Relaxed point defects in CdZn2S3 (Cc)

Each is one defect in a periodic cell, named by the atoms that it adds and removes. Nearby atoms may have rearranged, and its site needn't be the most stable one. Unless it was free, the lattice is the bulk crystal's, which may come from another functional.

One Zn vacancy (Cd8S24Zn15), loosely relaxed in r2SCAN:
47
Lattice="-5.607 5.9019 6.3856 -5.607 -5.9019 6.3856 7.9663 5.9019 6.3942" pbc="T T T"
S -1.081 1.684 2.482
Cd -1.23 -0.872 3.157
S -4.579 0.995 5.53
S -4.408 -2.817 5.63
S -0.99 3.179 5.563
S -1.017 -1.065 5.689
S 2.354 4.754 5.683
S -4.439 4.886 5.823
Cd -2.149 1.145 6.333
Zn -5.569 2.922 6.419
Zn 1.094 2.956 6.429
Zn 4.542 4.843 6.382
Zn -2.135 4.935 6.397
Zn -5.569 -0.917 6.48
S -2.08 -3.031 8.747
S -5.784 -0.936 8.741
S 4.363 4.79 8.728
S 1.296 2.718 8.771
S -5.516 2.969 8.775
S -2.282 4.951 8.767
S -2.158 1.086 8.875
S 1.264 7.006 8.887
Cd -3.462 -1.001 9.543
Zn 0.064 0.89 9.514
Zn -6.601 1.017 9.555
Zn -3.303 2.988 9.583
Cd 0.156 4.81 9.572
Zn 3.446 6.729 9.599
Zn 3.451 2.885 9.685
Zn -2.79 6.896 9.783
S -0.068 0.852 11.839
S -6.794 1.004 11.921
S -3.197 3.069 11.941
S -3.445 6.887 11.943
S 0.191 8.95 11.95
S 0.164 4.739 12.098
Cd -4.408 0.984 12.734
Zn -0.996 2.804 12.674
Zn -7.781 2.922 12.742
Zn -4.403 4.886 12.747
Cd -1.008 6.871 12.797
Cd 2.218 1.106 12.881
S -0.683 2.446 15.04
S -4.375 4.875 15.113
S -0.906 6.985 15.306
Zn -5.474 3.014 15.986
Cd -1.996 4.891 16.1

One Zn vacancy (Cd8S24Zn15, charge +2), loosely relaxed in r2SCAN:
47
Lattice="-5.607 5.9019 6.3856 -5.607 -5.9019 6.3856 7.9663 5.9019 6.3942" pbc="T T T"
S 0.107 1.087 2.632
Cd -1.097 -1.103 3.184
Zn -1.197 2.872 3.317
S -4.632 1.011 5.521
S -1.007 3.087 5.599
S 2.367 4.706 5.601
S -1.028 -1.094 5.705
S -4.374 4.946 5.713
Cd -2.323 1.037 6.339
Zn 1.187 2.842 6.336
Zn -5.46 2.959 6.293
Zn 4.568 4.914 6.329
Zn -2.173 4.921 6.447
S -5.849 -1.12 8.658
S -5.431 2.827 8.681
S 1.258 2.777 8.713
S 4.483 4.988 8.701
S -2.09 -3.145 8.756
S -2.222 4.908 8.788
S -2.141 1.092 8.866
S 1.26 7.024 8.862
Zn 3.485 3 8.96
Cd -3.278 -1.038 9.453
Zn 0.066 0.914 9.528
Zn -6.689 1.111 9.491
Cd 0.194 4.891 9.549
Zn -3.269 2.979 9.59
Zn -3.253 6.809 9.618
Zn 3.443 6.927 9.669
S -6.721 0.889 11.837
S -0.07 0.967 11.873
S -3.232 3.1 11.931
S 0.255 9.05 11.932
S -3.296 6.837 11.952
S 0.229 4.636 12.253
Cd -4.306 0.947 12.723
Cd -0.867 6.972 12.732
Zn -1.133 2.783 12.836
Zn -4.393 4.95 12.767
Zn -7.164 2.805 12.945
Cd 2.129 0.865 12.986
S 2.084 4.153 13.053
S -0.952 2.785 15.143
S -4.511 4.917 15.103
S -0.944 6.989 15.275
Zn -5.491 3.001 15.995
Cd -2.146 4.847 15.978

One Zn vacancy (Cd8S24Zn15, charge +1, atomic moments summing to 0.7 μB), relaxed in r2SCAN:
47
Lattice="-5.607 5.9019 6.3856 -5.607 -5.9019 6.3856 7.9663 5.9019 6.3942" pbc="T T T"
S -1.103 1.691 2.511
Cd -1.234 -0.892 3.144
S -4.418 -2.833 5.62
S -4.607 0.954 5.551
S -0.99 3.142 5.643
S -1.012 -1.084 5.668
S 2.368 4.773 5.66
S -4.445 4.868 5.805
Cd -2.194 1.06 6.32
Zn -5.579 2.909 6.413
Zn 1.178 2.942 6.389
Zn 4.561 4.836 6.367
Zn -2.167 4.971 6.382
Zn -5.589 -0.977 6.483
S -2.08 -3.018 8.73
S 1.293 2.736 8.736
S 4.362 4.789 8.713
S -2.265 4.936 8.746
S -5.781 -0.93 8.781
S -5.516 2.956 8.765
S -2.127 1.115 8.855
S 1.262 7.006 8.892
Cd -3.431 -0.975 9.521
Zn 0.1 0.894 9.504
Zn -6.621 1.039 9.566
Zn -3.311 2.996 9.584
Cd 0.162 4.818 9.587
Zn 3.433 6.706 9.606
Zn 3.456 2.88 9.66
Zn -2.775 6.9 9.751
S -0.067 0.855 11.834
S -6.792 1.003 11.921
S -3.198 3.067 11.929
S -3.433 6.869 11.912
S 0.193 8.946 11.939
S 0.159 4.732 12.111
Cd -4.404 0.992 12.747
Zn -1.005 2.8 12.677
Zn -7.788 2.918 12.738
Zn -4.401 4.88 12.745
Cd -1.004 6.878 12.791
Cd 2.218 1.092 12.88
S -0.709 2.441 15.053
S -4.375 4.874 15.102
S -0.911 6.977 15.3
Zn -5.474 3.018 15.98
Cd -1.987 4.862 16.073

One Zn vacancy (Cd8S24Zn15, charge +4), loosely relaxed in r2SCAN:
47
Lattice="-5.607 5.9019 6.3856 -5.607 -5.9019 6.3856 7.9663 5.9019 6.3942" pbc="T T T"
S -1.43 2.204 2.619
Cd -1.278 -1.291 3.261
S -4.595 1.044 5.487
S -4.327 -2.79 5.56
S 2.155 1.011 5.552
S -0.959 -1.057 5.687
S -0.948 3.227 5.744
S 2.343 4.848 5.725
S -4.437 4.803 5.764
Cd -2.224 0.997 6.277
Zn 4.572 4.917 6.389
Zn 1.327 2.947 6.502
Zn -2.272 5.077 6.475
S -2.107 -3.038 8.725
S -5.491 2.754 8.7
S 4.446 4.96 8.716
S -2.113 1.226 8.779
S 1.304 2.833 8.803
S -2.371 4.967 8.775
S 1.173 7.007 8.895
Zn 0.098 0.989 9.522
Zn -3.337 3.017 9.61
Zn 3.487 3.002 9.564
Cd 0.04 4.861 9.59
Zn 3.341 6.823 9.558
Cd -2.857 -0.915 9.702
Zn -6.92 1.357 9.773
Zn -2.859 6.923 9.779
S -6.201 -2.258 10.095
S -0.069 0.946 11.877
S -3.226 3.131 11.907
S 0.152 9.038 11.908
S -6.798 1.01 11.985
S 0.15 4.814 12.157
Zn 2.374 4.953 12.23
Cd 2.336 1.059 12.365
Zn -1.047 2.894 12.593
Cd -1.012 6.984 12.735
Cd -4.386 1.094 12.773
Zn -7.736 2.976 12.795
Zn -4.351 4.937 12.798
Zn 2.284 8.826 12.752
S -1.075 2.728 14.993
S -4.47 4.954 15.118
S -0.979 7.001 15.26
Zn -5.473 3.044 15.953
Cd -2.107 4.896 16.032

One Zn vacancy (Cd8S24Zn15, charge +3, atomic moments summing to 0.7 μB), loosely relaxed in r2SCAN:
47
Lattice="-5.607 5.9019 6.3856 -5.607 -5.9019 6.3856 7.9663 5.9019 6.3942" pbc="T T T"
S 0.13 1.107 2.519
Cd -1.063 -1.069 3.176
Zn -1.173 2.855 3.24
S -4.538 0.99 5.491
S -0.988 3.076 5.527
S 2.366 4.722 5.625
S -1.014 -1.138 5.688
S -4.336 4.735 5.674
Zn 1.185 2.85 6.328
Zn 4.569 4.924 6.318
Cd -2.174 1.009 6.378
Zn -5.549 2.87 6.374
Zn -2.153 4.88 6.438
S -5.857 -0.998 8.683
S -5.446 2.802 8.717
S 1.224 2.789 8.704
S 4.51 4.965 8.691
S -2.094 -3.14 8.79
S -2.254 4.902 8.767
S -2.138 1.102 8.879
S 1.25 7.019 8.877
Zn 3.442 3.016 8.98
Cd -3.244 -1.032 9.496
Zn 0.078 0.913 9.526
Cd 0.144 4.895 9.51
Zn -6.747 1.146 9.585
Zn -3.27 2.982 9.603
Zn -3.26 6.808 9.603
Zn 3.435 6.853 9.572
S -6.734 0.884 11.896
S -0.025 0.971 11.868
S -3.17 3.102 11.941
S -3.369 6.828 11.93
S 0.23 9.017 11.953
S 0.206 4.755 12.269
Cd -4.299 0.976 12.726
Zn -4.385 4.915 12.773
Cd -1.013 7.02 12.783
Cd 2.158 0.598 12.924
Zn -1.071 2.768 12.852
Zn -7.201 2.797 12.983
S 2.133 4.647 13.014
S -4.527 4.904 15.103
S -0.949 2.764 15.154
S -0.985 7.007 15.328
Cd -2.163 4.84 15.943
Zn -5.495 2.997 16.014

One Zn vacancy (Cd8S24Zn15, charge -1, atomic moments summing to 0.7 μB), relaxed in r2SCAN:
47
Lattice="-5.607 5.9019 6.3856 -5.607 -5.9019 6.3856 7.9663 5.9019 6.3942" pbc="T T T"
S 0 1.259 2.599
Cd -1.038 -0.917 3.142
S -4.615 0.956 5.53
S -4.407 -2.803 5.562
S -0.972 3.125 5.615
S -1.049 -1.107 5.698
S -4.436 4.818 5.71
S 2.377 4.786 5.694
Cd -2.189 1.083 6.334
Zn -5.574 2.907 6.395
Zn 1.173 2.906 6.405
Zn -2.192 4.894 6.392
Zn 4.589 4.92 6.404
Cd -5.591 -4.856 6.512
Zn -5.583 -0.969 6.483
S -5.527 2.828 8.75
S -2.131 -3.09 8.759
S -5.787 -1.028 8.762
S 1.292 2.8 8.77
S -2.336 4.943 8.752
S 4.476 4.926 8.75
S -2.145 1.102 8.898
S 1.213 6.994 8.894
Cd -3.432 -1.029 9.524
Zn -6.669 0.924 9.544
Zn -3.423 6.885 9.539
Zn 0.077 0.969 9.595
Zn -3.331 2.993 9.575
Zn 3.503 2.992 9.61
Cd 0.058 4.853 9.59
Zn 3.459 6.905 9.553
S -6.832 0.973 11.921
S -0.013 0.96 11.939
S -3.232 3.094 11.934
S -3.428 6.86 11.93
S 0.179 8.99 11.944
S 0.148 4.776 12.107
Cd -4.435 1.012 12.743
Zn -7.817 2.905 12.788
Zn -1.041 2.885 12.825
Zn -4.441 4.924 12.782
Cd -1.03 6.913 12.767
S -0.961 2.756 15.109
S -4.52 4.931 15.137
S -0.961 7.004 15.293
Cd -2.07 4.804 15.942
Zn -5.543 2.999 15.972

One Zn vacancy (Cd16S48Zn31, charge -2), relaxed in r2SCAN:
95
Lattice="4.4274 0 -12.7755 -13.5733 0 -0.0086 -6.7866 11.8039 -0.0043" pbc="T T T"
Cd -2.372 1.047 -12.773
Cd -12.528 6.902 -12.77
Cd -5.772 6.935 -12.763
Zn -12.563 10.823 -12.764
Zn -5.742 10.844 -12.758
Zn -5.77 2.912 -12.737
Zn 1.018 2.878 -12.689
Zn -9.148 4.949 -12.691
Zn -2.367 4.929 -12.746
Zn -9.133 8.815 -12.749
Zn -2.345 8.811 -12.745
Cd -9.157 1.063 -12.648
S 1.177 2.747 -10.431
S -5.673 2.799 -10.398
S -9.317 4.897 -10.431
S -2.429 4.946 -10.408
S -9.04 8.719 -10.41
S -2.28 8.713 -10.403
S -12.649 10.831 -10.427
S -5.841 10.84 -10.425
S -2.327 1.117 -10.254
S -12.471 7.007 -10.251
S -9.113 1.225 -10.192
S -5.694 6.983 -10.244
Zn -6.951 0.961 -9.602
Zn -0.071 1.032 -9.631
Zn -3.485 3.028 -9.586
Cd -6.997 4.841 -9.616
Cd 0.023 4.77 -9.623
Zn -10.214 6.817 -9.618
Zn -3.471 6.874 -9.586
Zn -13.653 8.889 -9.59
Zn -6.832 8.905 -9.596
Cd -10.266 10.772 -9.592
Cd -3.407 10.885 -9.626
S -0.162 0.966 -7.252
S -6.969 0.981 -7.221
S -10.111 3.146 -7.248
S -3.356 3.108 -7.225
S -10.363 6.871 -7.244
S -3.564 6.877 -7.231
S -13.552 9.012 -7.228
S -6.765 8.998 -7.228
S -13.549 4.79 -7.083
S -6.78 4.774 -7.077
S -16.984 10.709 -7.084
S -10.182 10.703 -7.066
Cd -11.306 1.133 -6.472
Cd -4.588 1.046 -6.409
Zn -8.035 2.915 -6.36
Zn -1.148 2.903 -6.4
Zn -11.305 4.867 -6.385
Zn -4.578 4.933 -6.399
Cd -14.734 6.917 -6.421
Cd -7.974 6.905 -6.424
Zn -11.348 8.797 -6.401
Zn -4.566 8.824 -6.392
Zn -14.771 10.85 -6.405
Zn -7.954 10.845 -6.402
S -7.852 2.805 -3.996
S -1.069 2.807 -4.037
S -11.479 4.959 -4.022
S -4.67 4.952 -4.044
S -11.256 8.723 -4.038
S -4.474 8.714 -4.026
S -8.071 10.844 -4.048
S -14.866 10.855 -4.043
S -11.297 1.124 -3.901
S -4.497 1.131 -3.879
S -14.69 7.029 -3.889
S -7.903 7.017 -3.885
Zn -9.094 0.997 -3.182
Zn -2.277 0.992 -3.176
Zn -12.454 3.007 -3.157
Zn -5.671 3.02 -3.166
Cd -9.085 4.871 -3.202
Cd -2.279 4.873 -3.193
Zn -12.47 6.902 -3.189
Zn -5.684 6.888 -3.188
Zn -15.856 8.917 -3.175
Zn -9.065 8.911 -3.175
Cd -12.47 10.797 -3.211
Cd -5.681 10.799 -3.197
S -12.577 6.887 -0.858
S -9.196 0.966 -0.836
S -2.374 0.964 -0.847
S -12.377 3.113 -0.82
S -5.59 3.112 -0.833
S -5.782 6.869 -0.842
S -15.762 9 -0.826
S -8.97 9 -0.827
S -15.793 4.77 -0.694
S -9.01 4.798 -0.674
S -19.204 10.711 -0.687
S -12.397 10.712 -0.687
